Relaxed structures: F-43m GaN(110) on C2/m Ga2O3(100)

4 cells of GaN(110) on 3 of Ga2O3(100), with [1-10] along [010]; the film is strained by −3.1% and −4.4% in the plane and +2.2% along its normal. The learned potential PET-MAD placed the film on the substrate, for up to three pairs of terminations. DFT then relaxed up to 6 Å on each side of the interface, with the rest of the substrate held and the rest of the film rigid, and the same atoms of each slab alone.

The strained slab of F-43m GaN(110) alone (48 Ga and 48 N atoms), relaxed in r2SCAN+rVV10:
96
Lattice="3.0397 0 0 0 17.4209 0 0 0 32" pbc="T T F"
N 1.52 2.197 7.002
N 1.52 6.553 7.002
N 1.52 10.908 7.002
N 1.52 15.263 7.002
Ga 0.001 1.226 7.246
Ga 0 5.581 7.246
Ga 0.001 9.936 7.246
Ga 0.001 14.291 7.246
Ga 1.52 3.207 8.652
N 0 4.335 8.694
Ga 1.52 7.562 8.652
N 0 8.691 8.694
Ga 1.52 11.917 8.652
N 0 13.046 8.694
Ga 1.52 16.273 8.652
N 0 17.401 8.694
Ga 0 1.03 10.329
N 1.52 2.171 10.31
Ga 0 5.385 10.329
N 1.52 6.526 10.31
Ga 0 9.74 10.329
N 1.52 10.882 10.31
Ga 0 14.095 10.329
N 1.52 15.237 10.31
Ga 1.52 3.201 11.934
N 3.039 4.341 11.94
Ga 1.52 7.556 11.934
N 0 8.697 11.94
Ga 1.52 11.911 11.934
N 0 13.052 11.94
Ga 1.52 16.267 11.934
N 0 17.407 11.94
Ga 0 1.026 13.559
N 1.519 2.165 13.559
Ga 0 5.381 13.559
N 1.519 6.52 13.559
Ga 0 9.736 13.559
N 1.519 10.876 13.559
Ga 0 14.091 13.559
N 1.519 15.231 13.559
Ga 1.52 3.203 15.184
N 3.039 4.343 15.184
Ga 1.52 7.558 15.184
N 3.039 8.698 15.184
Ga 1.52 11.914 15.184
N 3.039 13.053 15.184
Ga 1.52 16.269 15.184
N 3.039 17.408 15.184
Ga 0 1.026 16.809
N 1.519 2.165 16.809
Ga 0 5.381 16.809
N 1.519 6.52 16.809
Ga 0 9.736 16.809
N 1.519 10.876 16.809
Ga 0 14.091 16.809
N 1.519 15.231 16.809
Ga 1.52 3.203 18.434
N 3.039 4.343 18.434
Ga 1.52 7.558 18.434
N 3.039 8.698 18.434
Ga 1.52 11.914 18.434
N 3.039 13.053 18.434
Ga 1.52 16.269 18.434
N 3.039 17.408 18.434
Ga 0 1.026 20.059
N 1.519 2.165 20.059
Ga 0 5.381 20.059
N 1.519 6.52 20.059
Ga 0 9.736 20.059
N 1.519 10.876 20.059
Ga 0 14.091 20.059
N 1.519 15.231 20.059
Ga 1.52 3.212 21.662
N 3.039 4.352 21.686
Ga 1.52 7.567 21.662
N 3.039 8.707 21.686
Ga 1.52 11.922 21.662
N 3.039 13.062 21.686
Ga 1.52 16.277 21.662
N 3.039 17.418 21.686
Ga 0 1.033 23.342
N 1.519 2.161 23.295
Ga 0 5.389 23.342
N 1.519 6.516 23.295
Ga 0 9.744 23.342
N 1.519 10.871 23.295
Ga 0 14.099 23.342
N 1.519 15.226 23.295
Ga 1.521 3.407 24.735
Ga 1.521 7.762 24.735
Ga 1.521 12.117 24.735
Ga 1.521 16.473 24.735
N 0 0.018 24.987
N 0 4.373 24.987
N 0 8.729 24.987
N 0 13.084 24.987
